Relaxed structures: Cmc21 HfGeTe4(010) on Fm-3m Rb2S(110)

2 cells of HfGeTe4(010) on 2 of Rb2S(110), with [100] along [001]; the film is strained by −1.1% and −3.1% in the plane and +2.2% along its normal. The learned potential PET-MAD placed the film on the substrate, for up to three pairs of terminations. DFT then relaxed up to 6 Å on each side of the interface, with the rest of the substrate held and the rest of the film rigid, and the same atoms of each slab alone.

The interface (12 Ge, 12 Hf, 28 Rb, 14 S and 48 Te atoms), relaxed in r2SCAN+rVV10:
114
Lattice="0 7.7169 0 -10.9133 0 0 0 0 56" pbc="T T F"
Rb -8.189 1.824 6.75
Rb -2.733 1.824 6.75
Rb -8.188 5.889 6.75
Rb -2.732 5.889 6.75
S -5.465 7.713 6.982
S -0.009 7.713 6.982
S -8.192 3.857 9.427
S -2.735 3.857 9.427
Rb -5.46 1.948 9.573
Rb -0.003 1.948 9.573
Rb -5.461 5.764 9.579
Rb -0.005 5.764 9.579
S -5.457 0 12.258
S 0 0 12.258
Rb -8.185 1.929 12.258
Rb -2.728 1.929 12.258
Rb -8.185 5.788 12.258
Rb -2.728 5.788 12.258
Rb -5.457 1.929 14.987
Rb 0 1.929 14.987
S -8.185 3.858 14.987
S -2.728 3.858 14.987
Rb -5.457 5.788 14.987
Rb 0 5.788 14.987
S -5.457 0 17.715
S 0 0 17.715
Rb -8.185 1.929 17.715
Rb -2.728 1.929 17.715
Rb -8.185 5.788 17.715
Rb -2.728 5.788 17.715
Rb -5.5 2.003 20.277
Rb -5.504 5.737 20.293
Rb -10.888 2.002 20.459
S -8.204 3.867 20.536
S -2.708 3.872 20.452
Rb -10.878 5.733 20.463
S -5.447 0.024 22.747
S -10.617 0.014 23.035
Rb -2.98 5.818 23.129
Rb -3.038 2.001 23.173
Rb -7.926 1.94 23.454
Rb -7.91 5.826 23.465
Te -0.162 3.901 25.081
Te -0.9 0.045 25.17
Te -8.735 3.896 26.591
Te -8.697 0.038 26.658
Te -2.995 2.015 26.877
Te -2.996 5.774 26.872
Hf -10.823 1.906 27.287
Hf -10.825 5.89 27.287
Ge -3.363 0.035 28.637
Te -6.214 1.986 28.595
Te -6.214 5.809 28.595
Ge -3.315 3.897 28.732
Ge -8.79 1.945 29.331
Te -0.704 3.898 29.325
Ge -8.79 5.852 29.33
Te -0.775 0.04 29.364
Hf -5.392 0.038 30.607
Hf -5.392 3.897 30.65
Te -8.384 0.04 31.148
Te -8.384 3.898 31.148
Te -3.305 1.962 31.461
Te -3.305 5.82 31.461
Te -5.696 1.974 32.818
Te -5.696 5.833 32.818
Te -0.238 1.982 33.469
Te -0.238 5.84 33.469
Te -8.761 1.948 34.827
Te -8.761 5.806 34.827
Te -2.933 0.048 35.144
Te -2.933 3.906 35.144
Hf -10.85 0.05 35.669
Hf -10.85 3.909 35.669
Te -6.231 0.053 36.861
Ge -3.343 1.965 36.934
Te -6.231 3.911 36.861
Ge -3.343 5.824 36.934
Ge -8.801 0.025 37.635
Ge -8.801 3.883 37.635
Te -0.769 1.984 37.705
Te -0.769 5.843 37.705
Hf -5.389 1.979 38.895
Hf -5.389 5.838 38.895
Te -8.384 1.969 39.424
Te -8.384 5.827 39.424
Te -3.305 0.033 39.737
Te -3.305 3.891 39.737
Te -5.696 0.045 41.094
Te -5.696 3.903 41.094
Te -0.238 0.053 41.744
Te -0.238 3.911 41.744
Te -8.761 0.018 43.103
Te -8.761 3.877 43.103
Te -2.933 1.977 43.42
Te -2.933 5.835 43.42
Hf -10.85 1.98 43.944
Hf -10.85 5.838 43.944
Te -6.239 1.978 45.108
Te -6.239 5.836 45.108
Ge -3.345 0.05 45.202
Ge -3.345 3.908 45.202
Ge -8.803 1.968 45.899
Ge -8.803 5.826 45.899
Te -0.78 0.05 45.978
Te -0.78 3.908 45.978
Hf -5.377 0.046 47.14
Hf -5.377 3.905 47.14
Te -8.411 0.039 47.699
Te -8.411 3.898 47.699
Te -3.295 1.973 48.03
Te -3.295 5.831 48.03
Te -5.731 1.976 49.304
Te -5.731 5.834 49.304

The strained slab of Cmc21 HfGeTe4(010) alone (12 Ge, 12 Hf and 48 Te atoms), relaxed in r2SCAN+rVV10:
72
Lattice="0 7.7169 0 -10.9133 0 0 0 0 38.4" pbc="T T F"
Te -0.278 0.041 7.162
Te -0.278 3.899 7.162
Te -8.766 0.041 8.433
Te -8.766 3.899 8.433
Te -2.947 1.968 8.762
Te -2.947 5.827 8.762
Hf -10.831 1.97 9.329
Hf -10.831 5.828 9.329
Te -6.226 1.97 10.5
Te -6.226 5.828 10.5
Ge -3.343 0.039 10.558
Ge -3.343 3.897 10.558
Ge -8.793 1.97 11.276
Ge -8.793 5.828 11.276
Te -0.778 0.041 11.359
Te -0.778 3.9 11.359
Hf -5.383 0.04 12.533
Hf -5.383 3.898 12.533
Te -8.389 0.04 13.061
Te -8.389 3.899 13.061
Te -3.309 1.963 13.374
Te -3.309 5.821 13.374
Te -5.7 1.975 14.732
Te -5.7 5.834 14.732
Te -0.242 1.983 15.382
Te -0.242 5.841 15.382
Te -8.765 1.948 16.741
Te -8.765 5.807 16.741
Te -2.937 0.049 17.057
Te -2.937 3.907 17.057
Hf -10.854 0.051 17.582
Hf -10.854 3.91 17.582
Te -6.236 0.053 18.774
Ge -3.347 1.966 18.848
Te -6.236 3.912 18.774
Ge -3.347 5.824 18.848
Ge -8.805 0.025 19.548
Ge -8.805 3.884 19.548
Te -0.773 1.985 19.618
Te -0.773 5.843 19.618
Hf -5.393 1.98 20.808
Hf -5.393 5.839 20.808
Te -8.389 1.97 21.337
Te -8.389 5.828 21.337
Te -3.309 0.034 21.65
Te -3.309 3.892 21.65
Te -5.7 0.046 23.008
Te -5.7 3.904 23.008
Te -0.242 0.054 23.658
Te -0.242 3.912 23.658
Te -8.765 0.019 25.016
Te -8.765 3.878 25.016
Te -2.937 1.978 25.333
Te -2.937 5.836 25.333
Hf -10.854 1.981 25.858
Hf -10.854 5.839 25.858
Te -6.243 1.979 27.021
Te -6.243 5.837 27.021
Ge -3.349 0.05 27.116
Ge -3.349 3.909 27.116
Ge -8.807 1.969 27.812
Ge -8.807 5.827 27.812
Te -0.784 0.05 27.891
Te -0.784 3.909 27.891
Hf -5.381 0.047 29.054
Hf -5.381 3.906 29.054
Te -8.415 0.04 29.613
Te -8.415 3.898 29.613
Te -3.299 1.974 29.944
Te -3.299 5.832 29.944
Te -5.735 1.976 31.218
Te -5.735 5.835 31.218
